Relaxed structures: amorphous Ga18As6Te76

A learned potential made each cell by melting and quenching, and DFT then relaxed it at 0 K.

A cell of the glass, with its volume free (6 As, 18 Ga and 76 Te atoms), relaxed in r2SCAN+rVV10:
100
Lattice="15.0782 0 0 0 15.0782 0 0 0 15.0782" pbc="T T T"
Te 12.72 10.809 0.005
Ga 9.285 2.545 0.272
Te 0.167 0.43 0.415
As 0.132 9.913 0.361
Te 7.983 0.2 0.493
As 0.467 4.009 0.537
Te 2.726 5.213 0.497
Te 11.693 2.356 1.255
Te 7.597 4.281 1.431
Te 8.833 8.119 1.489
Te 3.168 10.056 1.67
Te 14.116 5.759 1.807
Te 0.902 13.285 1.91
Te 5.686 2.354 2.065
Ga 5.407 11.4 2.089
Te 9.287 11.805 2.899
Te 1.1 7.144 2.971
Te 2.111 1.449 3.29
Te 6.865 9.574 3.4
Te 5.296 13.565 3.472
Te 14.554 9.47 3.584
Te 10.596 4.36 3.664
Te 4.866 7.574 3.739
Te 11.26 8.402 3.802
Te 13.301 12.559 3.877
Ga 7.825 13.606 4.191
Te 8.974 0.871 4.273
Te 1.956 10.585 4.349
Te 13.252 1.292 4.602
Te 13.153 4.072 4.778
As 9.811 10.357 5.046
Te 1.608 3.612 5.055
Te 5.879 3.866 5.143
Te 1.991 14.768 5.611
Te 12.98 7.764 5.847
Te 9.162 5.516 5.859
Ga 14.876 13.179 5.919
Ga 7.31 1.816 6.03
Te 11.688 11.766 6.108
Ga 0.286 1.666 6.225
Ga 4.533 8.354 6.172
As 11.445 0.196 6.61
Te 7.61 12.842 6.745
Te 0.355 10.787 6.901
Te 4.657 10.917 7.106
Te 5.733 0.042 7.182
Te 2.334 7.433 7.208
Te 6.853 7.719 7.378
Te 11.247 6.17 7.516
Te 5.503 4.7 7.798
Te 13.517 14.199 7.964
Te 3.926 2.323 8.107
Te 11.375 2.387 8.085
Te 8.627 2.93 8.16
Ga 2.403 11.502 8.309
Te 1.2 4.482 8.358
Te 9.712 13.623 8.414
Te 14.822 2.11 8.714
Te 1.887 14.011 8.838
Te 14.447 6.428 9.346
Ga 3.197 8.054 9.549
Te 5.719 9.172 9.504
Te 11.632 10.548 9.747
Te 8.36 0.542 9.993
Te 1.892 10.152 10.514
Te 4.081 14.089 10.542
Te 9.315 6.689 10.627
Ga 4.148 1.721 10.662
Te 12.787 4.817 10.783
Te 6.461 6.448 10.862
Te 11.745 12.973 11.098
Te 13.209 9.018 11.381
Te 3.315 6.278 11.459
Te 7.365 13.34 11.678
Te 6.437 2.295 11.787
Te 13.29 1.117 12.226
Te 2.079 2.224 12.216
Te 4.073 10.702 12.321
Te 9.221 9.922 12.529
Te 0.486 12.986 12.463
Ga 9.692 12.582 12.711
Ga 2.454 14.718 12.66
Te 9.88 3.177 12.816
Ga 9.346 5.758 13.028
Ga 3.475 8.274 13.199
Ga 6.441 0.116 13.342
Ga 11.595 9.088 13.448
Te 13.883 5.071 13.464
Te 0.876 8.149 13.626
Te 6.663 5.429 13.661
Ga 12.349 2.916 13.87
As 13.655 14.185 13.854
Te 4.219 14.55 14.611
Ga 7.724 9.505 14.658
Te 6.293 11.634 14.707
Te 10.881 6.885 14.846
Te 3.737 2.598 14.909
Te 5.524 7.745 14.862
Te 10.323 13.843 14.9
As 1.794 11.755 14.972

A cell of the glass, with its volume free (6 As, 18 Ga and 76 Te atoms), relaxed in r2SCAN+rVV10:
100
Lattice="15.1262 0 0 0 15.1262 0 0 0 15.1262" pbc="T T T"
Te 9.326 7.4 0.103
Te 12.248 13.498 0.104
Te 15.042 5.029 0.174
Te 5.662 9.688 0.162
Te 7.683 14.665 0.442
Ga 3.633 0.112 0.72
Ga 1.998 12.332 0.677
Te 10.212 11.704 0.924
Te 11.514 0.852 0.969
Ga 6.903 7.5 1.073
Te 2.576 3.795 1.235
Te 0.993 14.782 1.191
Te 4.471 12.868 1.253
Ga 7.16 1.74 1.713
Te 0.902 10.217 1.804
Te 3.501 8.93 2.015
Te 5.844 5.405 2.143
Te 4.483 1.857 2.439
Te 9.852 4.786 2.442
Te 14.12 6.246 2.571
Te 8.421 13.116 2.669
Te 13.331 11.41 2.773
Te 11.361 9.306 3.346
Te 7.853 8.414 3.475
Te 8.727 2.559 3.732
As 7.858 5.688 3.877
Te 15.111 2.269 3.982
Te 1.433 6.716 4.131
Te 5.789 14.177 4.114
Te 12.561 3.337 4.203
Te 4.094 10.362 4.376
Te 12.147 14.432 4.443
Te 12.083 7.214 5.057
Ga 5.856 8.6 5.249
Ga 14.499 0.138 5.323
Te 14.446 11.053 5.309
Te 10.06 11.051 5.444
Te 5.048 3.849 5.488
As 6.578 12.078 5.644
As 11.334 1.569 5.787
Te 4.241 6.556 5.772
Te 1.199 13.512 5.782
Te 6.655 0.971 6.009
Ga 12.254 12.291 6.117
Te 2.644 0.892 6.322
Te 0.682 4.823 6.25
As 0.347 7.419 6.539
Te 8.769 13.349 6.831
Te 6.999 9.444 7.443
Te 4.767 12.288 7.495
Ga 4.769 14.911 7.462
Te 13.27 0.965 7.617
Te 9.689 4.025 7.583
Te 8.698 7.149 7.631
Te 11.368 8.012 7.589
Ga 5.314 3.851 8.016
Te 2.416 8.267 7.952
Te 14.711 3.187 8.573
Ga 1.685 1.54 8.712
Te 12.57 12.697 8.662
Te 7.459 2.44 8.809
Te 0.953 10.368 9.038
Te 5.781 6.145 9.082
As 10.628 11.094 9.274
Te 8.432 12.708 9.507
Te 5.298 0.486 9.936
Te 3.648 2.868 9.928
Te 10.937 3.567 9.993
Te 1.271 14.452 9.97
Te 10.235 0.832 10.069
Te 1.896 5.559 10.265
Te 4.54 9.287 10.889
Te 6.728 4.378 11.122
Te 13.838 7.244 11.202
Te 10.014 7.005 11.336
Te 7.459 8.404 11.267
Ga 0.171 9.465 11.329
Ga 3.316 7.136 11.885
Te 11.411 11.096 11.88
Te 12.161 0.351 11.964
Te 14.135 11.704 12.177
Te 0.97 3.847 12.36
Ga 11.861 8.497 12.443
Ga 1.907 14.949 12.439
Te 6.715 12.393 12.602
Te 8.22 1.725 12.937
Ga 4.547 10.959 12.911
Te 2.164 12.288 13.107
Te 4.891 5.588 13.3
Te 4.1 1.043 13.408
As 9.207 5.443 13.433
Te 1.71 8.59 13.4
Te 8.09 10.072 13.443
Ga 10.759 1.79 13.728
Ga 3.172 3.562 13.802
Ga 14.624 7.182 13.819
Te 15.006 0.58 13.95
Te 11.519 4.345 13.984
Te 7.254 3.504 14.934
Te 12.706 8.591 14.884

A cell of the glass, with its volume free (6 As, 18 Ga and 76 Te atoms), relaxed in r2SCAN+rVV10:
100
Lattice="15.1008 0 0 0 15.1008 0 0 0 15.1008" pbc="T T T"
Te 11.241 7.685 0.007
Te 0.486 0.133 0.085
Te 12.323 12.224 0.07
Te 1.324 4.407 0.179
Te 3.266 8.326 0.192
Te 7.546 3.184 0.342
Te 11.251 0.88 0.547
Te 8.787 10.815 0.471
Ga 13.66 1.701 0.94
Te 1.625 11.513 0.911
Ga 6.246 10.698 1.088
Te 10.114 3.355 1.54
Te 5.576 13.192 1.739
Ga 14.29 11.435 1.76
Te 13.708 8.83 2.087
Te 3.16 1.053 2.293
Te 5.63 4.578 2.443
Te 5.894 8.556 2.497
Ga 1.79 3.197 2.615
Te 7.473 0.587 2.891
Te 9.878 6.251 3.083
Te 12.667 4.58 3.175
Ga 5.304 2.092 3.35
Te 14.505 2.311 3.484
Te 1.393 8.815 3.708
Te 3.078 5.192 3.832
Te 9.849 12.732 3.838
Te 14.112 12.982 3.811
Te 7.899 9.208 4.295
As 5.265 13.519 4.335
Te 2.665 12.967 4.424
Te 10.95 0.167 4.534
Te 12.4 9.072 4.595
Ga 12.136 11.767 4.933
As 8.679 1.252 5.172
Te 9.316 5.088 5.539
Te 3.572 8.931 5.55
Te 11.638 3.452 5.573
Te 6.236 11.214 5.6
Ga 14.87 9.065 5.703
Te 5.174 2.06 5.95
Ga 8.517 12.492 6.147
Ga 3.473 3.966 6.165
Te 1.985 0.475 6.409
Ga 2.739 11.313 6.449
Te 0.159 6.579 6.803
Te 10.933 7.001 7.143
Te 7.853 14.772 7.089
Te 1.204 3.069 7.213
Te 14.529 14.443 7.201
Te 0.377 10.898 7.471
Te 11.87 12.261 7.459
Ga 2.557 7.565 7.553
Te 9.469 10.767 7.855
Te 4.319 5.678 8.028
Te 4.375 12.709 7.978
Te 12.798 1.263 8.101
Te 6.549 9.251 8.089
Te 9.235 2.9 8.401
Te 12.87 8.771 8.819
Te 5.387 1.286 9.413
As 14.642 6.903 9.382
Te 9.244 6.983 9.532
Te 2.149 9.215 9.541
As 5.387 10.97 9.695
Te 2.389 4.307 9.819
Ga 10.346 4.582 9.965
Te 13.069 4.789 10.01
As 2.09 0.798 10.228
Ga 7.428 2.579 10.339
Te 7.544 12.388 10.314
Te 0.89 13.543 10.524
Te 12.72 0.864 10.835
Ga 11.292 8.086 10.801
Te 12.685 11.946 10.879
Te 4.302 8.038 11.014
Te 10.658 14.162 11.117
Te 6.558 4.811 11.416
As 4.179 0.277 11.526
Te 0.593 2.493 11.608
Te 10.414 10.317 11.9
Te 7.917 8.534 12.086
Te 2.744 12.094 12.101
Te 8.773 1.293 12.225
Te 2.736 6.15 12.21
Te 12.363 6.298 12.443
Te 10.438 3.613 12.522
Te 6.419 13.317 12.763
Te 14.066 13.366 13.037
Te 14.585 9.094 13.168
Ga 8.172 4.744 13.413
Te 4.332 1.869 13.599
Ga 0.747 11.352 13.606
Ga 12.226 9.909 13.876
Ga 1.785 2.084 13.952
Te 4.836 10.219 13.983
Te 4.445 5.872 14.54
Te 8.437 7.254 14.476
Te 8.564 13.333 14.515
Te 13.684 4.16 15.089

A cell of the glass, with its volume free (6 As, 18 Ga and 76 Te atoms), relaxed in r2SCAN+rVV10:
100
Lattice="15.1679 0 0 0 15.1679 0 0 0 15.1679" pbc="T T T"
Ga 0.653 13.021 0.031
Te 8.863 14.43 0.02
Te 4.48 10.716 0.097
Te 1.081 5.262 0.305
Ga 5.021 13.205 0.709
Te 7.262 10.647 0.8
Te 2.704 14.545 0.839
Te 12.192 12.901 0.874
Te 4.665 2.721 1.156
Te 8.919 3.386 1.383
As 12.206 4.788 1.35
Ga 6.509 4.468 1.72
Te 3.023 6.81 1.651
Ga 7.285 8.143 1.721
Te 12.187 0.467 1.966
Te 14.619 12.237 2.212
Te 14.493 6 2.317
Te 1.596 9.087 2.403
Te 0.597 2.002 2.52
Te 9.666 7.439 2.468
Te 8.249 1.188 3.011
Te 10.281 12.472 3.044
Ga 3.023 2.749 3.142
Te 6.029 13.863 3.059
Te 12.145 3.191 3.513
Te 2.156 13.088 3.548
Te 5.648 8.023 3.757
As 14.751 3.791 4.048
Te 4.554 11.71 4.113
As 11.021 14.816 4.214
Te 6.379 5.391 4.318
Te 12.196 10.095 4.305
Te 2.702 4.994 4.506
Ga 9.842 8.975 4.615
As 9.114 5.448 4.676
Te 8.048 11.007 4.68
Te 0.844 8.813 5.029
Te 13.477 7.726 5.232
Te 3.726 1.025 5.258
Te 6.998 2.083 5.338
Te 13.158 13.826 5.58
Te 1.131 15.064 5.813
Te 9.384 7.258 6.531
Te 12.715 1.854 6.633
Te 9.147 3.401 6.647
Te 3.255 3.405 6.801
Te 9.148 14.206 6.88
As 8.122 11.849 7.22
Te 12.081 4.521 7.25
Te 5.666 12.939 7.251
Te 0.246 2.115 7.388
Te 5.669 8.962 7.481
Ga 11.542 13.397 7.611
Te 0.831 5.529 7.676
Te 14.255 10.908 7.899
Te 2.138 11.679 7.909
Te 11.421 10.777 8.067
Te 1.624 8.045 8.55
Te 4.631 6.737 8.816
Ga 4.461 10.834 8.772
Ga 13.786 5.179 9.148
Te 6.172 1.67 9.261
Te 7.043 5.231 9.391
Te 12.835 7.602 9.399
Te 9.195 1.261 9.625
Te 3.282 1.978 9.777
Te 5.638 14.155 9.797
Te 12.589 14.483 9.819
Te 1.424 13.549 9.955
Ga 14.182 12.329 10.077
Ga 10.972 10.633 10.699
Te 9.97 8.139 10.813
Te 14.658 3.655 11.015
Te 3.383 4.418 11.083
Ga 10.228 14.435 11.12
Te 1.528 8.147 11.287
Te 4.892 11.155 11.301
Te 8.943 12.169 11.345
Ga 14.105 8.427 11.486
Te 10.61 4.526 11.599
As 5.886 5.056 11.748
Te 7.405 8.78 11.877
Ga 9.03 2.442 11.951
Ga 2.836 12.536 12.043
Te 13.216 10.931 12.113
Te 0.87 0.684 12.206
Ga 12.994 4.531 12.773
Te 6.646 2.82 12.929
Te 3.432 15.042 13.101
Te 10.452 0.685 13.419
Ga 10.681 7.629 13.391
Te 13.257 7.047 13.636
Ga 8.475 10.373 13.6
Te 8.998 5.625 13.802
Te 1.593 11.06 13.811
Te 6.532 13.84 13.779
Te 14.195 14.618 13.907
Te 10.703 9.826 14.747
Te 13.309 3.093 14.895
Te 6.357 6.449 15.157

A cell of the glass, with its volume free (6 As, 18 Ga and 76 Te atoms), relaxed in r2SCAN+rVV10:
100
Lattice="15.0964 0 0 0 15.0964 0 0 0 15.0964" pbc="T T T"
Te 7.826 5.49 0.125
Te 4.046 6.104 0.575
Te 8.308 8.89 0.642
Ga 10.594 14.831 0.811
Te 11.869 5.49 1.07
Te 5.215 2.477 1.179
Te 1.926 0.48 1.522
Te 12.495 8.169 1.598
Ga 4.482 9.839 1.594
Te 7.805 12.019 1.639
Ga 0.948 11.527 1.68
Te 13.441 11.436 1.822
Ga 1.15 2.964 1.858
Ga 9.379 5.192 2.242
Te 1.958 9.11 2.203
Te 8.297 14.772 2.202
Te 12.676 14.794 2.406
As 12.563 2.302 2.467
Te 5.046 12.251 2.51
As 10.212 8.968 2.665
Te 2.734 4.946 2.79
Te 5.91 7.934 2.862
Te 8.796 2.86 3.186
Te 14.639 2.978 3.936
Te 1.976 12.478 3.931
As 1.118 14.949 3.91
Te 5.325 1.49 4.07
Te 9.554 6.919 4.14
As 11.097 2.91 4.41
Ga 9.397 14.06 4.533
Te 10.589 11.721 4.594
Ga 4.263 3.802 4.749
Te 7.149 9.33 4.938
Ga 3.018 0.807 5.208
Te 5.661 5.805 5.531
Te 4.794 10.656 5.614
As 12.648 12.855 5.802
Te 10.79 0.757 5.888
Te 13.989 10.507 5.944
Te 7.156 13.52 5.89
Te 0.458 7.241 5.997
Te 2.309 3.055 6.337
Te 9.346 4.276 6.898
Te 11.558 8.28 7.042
Te 3.682 13.975 6.976
Te 14.693 0.069 7.066
Te 7.554 0.596 7.489
Te 13.216 4.081 7.544
Ga 13.558 6.638 7.632
Te 6.674 4.523 7.796
Te 2.432 7.351 7.889
Te 0.761 11.187 7.886
Ga 9.954 6.533 8.054
Te 11.277 12.995 8.063
Te 4.642 10.122 8.345
Te 7.496 7.702 8.433
Te 8.831 10.263 8.37
Ga 1.629 14.554 8.546
As 6.688 11.75 8.895
Te 5.221 0.269 9.048
Te 12.843 0.127 9.238
Ga 1.03 8.982 9.391
Te 2.331 1.815 9.553
Te 9.756 2.185 9.594
Ga 11.991 3.771 9.781
Te 4.284 4.381 9.895
Te 13.803 7.855 10.063
Te 10.715 5.979 10.526
Te 12.425 11.454 10.502
Te 1.43 12.977 10.625
Te 8.331 4.201 11.034
Ga 13.953 13.472 11.048
Te 1.626 5.178 11.117
Te 4.421 6.9 11.21
Te 7.206 7.379 11.201
Te 10.238 14.973 11.233
Te 7.575 11.219 11.309
Te 13.581 2.551 11.415
Te 2.563 9.76 11.359
Te 6.054 2.167 11.506
Te 2.398 0.956 12.168
Te 14.421 6.4 12.472
Ga 11.973 1.064 12.87
Te 13.476 10.242 12.908
Ga 2.109 3.47 13.089
Te 7.099 0.043 13.182
Te 5.69 12.018 13.209
Ga 1.013 10.129 13.443
Te 13.952 14.448 13.529
Te 10.107 8.802 13.707
Te 4.662 4.075 13.822
Te 10.168 5.817 13.862
Te 5.184 9.395 14.172
Te 10.232 12.731 14.336
Ga 12.792 12.228 14.496
Te 1.997 12.275 14.541
Te 10.483 2.071 14.703
Te 0.104 3.762 14.709
Te 4.921 0.111 14.93
Te 0.828 7.958 14.922

A cell of the glass, with its volume free (6 As, 18 Ga and 76 Te atoms), relaxed in r2SCAN+rVV10:
100
Lattice="15.0678 0 0 0 15.0678 0 0 0 15.0678" pbc="T T T"
Te 9.744 4.617 0.068
Ga 3.982 7.237 0.246
Te 2.792 4.87 0.542
Te 9.455 11.952 0.496
Ga 10.329 2.119 0.716
Te 3.297 11.638 0.75
Te 7.198 10.314 0.791
Te 13.993 4.323 1.086
Te 12.243 11.042 1.74
Te 12.768 1.84 1.754
Te 0.186 7.471 1.944
Te 6.469 5.109 2.035
Te 2.264 2.075 2.174
Ga 4.848 1.567 2.272
As 12.826 6.49 2.302
Te 3.946 8.625 2.439
Te 14.896 10.205 2.368
Ga 9.118 5.567 2.579
Te 1.084 14.644 2.573
Te 8.902 1.384 2.837
Te 10.902 14.538 2.947
Te 9.709 8.024 3.04
Ga 3.119 12.928 3
Te 5.486 14.147 2.994
Ga 4.717 6.528 3.742
Te 10.575 3.929 4.173
Te 5.77 3.004 4.263
Te 2.327 5.274 4.303
Te 6.43 10.693 4.401
Te 9.183 11.198 4.482
Te 14.73 2.578 4.889
Te 12.821 5.808 4.921
Te 2.804 11.556 5.19
Te 0.048 11.778 5.217
Ga 10.859 7.58 5.377
Te 0.893 7.472 5.542
Te 6.399 6.532 5.724
Te 9.764 13.639 5.666
Te 6.067 14.334 5.761
Te 11.699 10.007 6.042
Te 2.665 0.352 6.213
Te 12.605 1.566 6.242
As 4.945 1.57 6.4
Te 5.745 9.074 6.503
Ga 9.898 4.158 6.875
Te 3.17 4.514 6.919
Te 8.305 2.102 6.978
Ga 1.367 2.521 6.95
Te 14.53 13.789 7.108
Te 14.144 9.383 7.264
Te 9.556 6.661 7.488
Te 12.161 3.545 8.114
Te 8.324 13.158 8.226
Te 0.947 6.534 8.327
Te 13.27 7.117 8.731
Ga 8.924 0.541 8.937
Te 5.22 11.609 9.016
Te 0.225 2.193 9.242
Te 11.776 11.965 9.219
Te 4.256 7.606 9.395
Te 0.927 13.304 9.417
Te 2.93 10.081 9.494
Te 8.176 10.08 9.646
Te 4.41 3.878 9.7
Te 5.087 0.427 9.755
Te 11.421 0.635 9.866
Te 10.913 9.261 10.249
Ga 14.064 12.021 10.647
Ga 1.999 3.426 10.651
Te 7.097 7.617 10.695
Te 8.596 3.644 11.038
Ga 4.949 13.245 11.136
Te 7.449 1.032 11.183
As 10.794 13.44 11.214
Te 14.69 9.574 11.334
Te 0.982 5.672 11.509
Te 9.756 6.847 11.672
Ga 3.332 6.759 11.766
Ga 10.685 2.299 11.913
Te 12.782 3.788 12.076
Te 2.644 12.563 12.194
Te 5.348 5.025 12.288
Te 2.67 1.68 12.599
Te 13.036 13.503 12.677
Te 6.748 13.276 13.044
Te 6.587 10.531 13.181
Te 10.393 10.565 13.167
Te 3.241 8.741 13.361
Te 9.911 0.579 13.723
Te 0.133 10.343 13.936
Te 0.243 1.434 13.989
Ga 4.201 3.325 14.091
As 10.048 8.025 14.063
Te 12.607 7.59 14.221
Ga 12.228 5.005 14.263
Ga 12.793 11.287 14.251
As 3.106 13.861 14.445
Te 6.508 6.616 14.695
As 0.699 14.103 15.005
Te 6.073 1.805 15.055
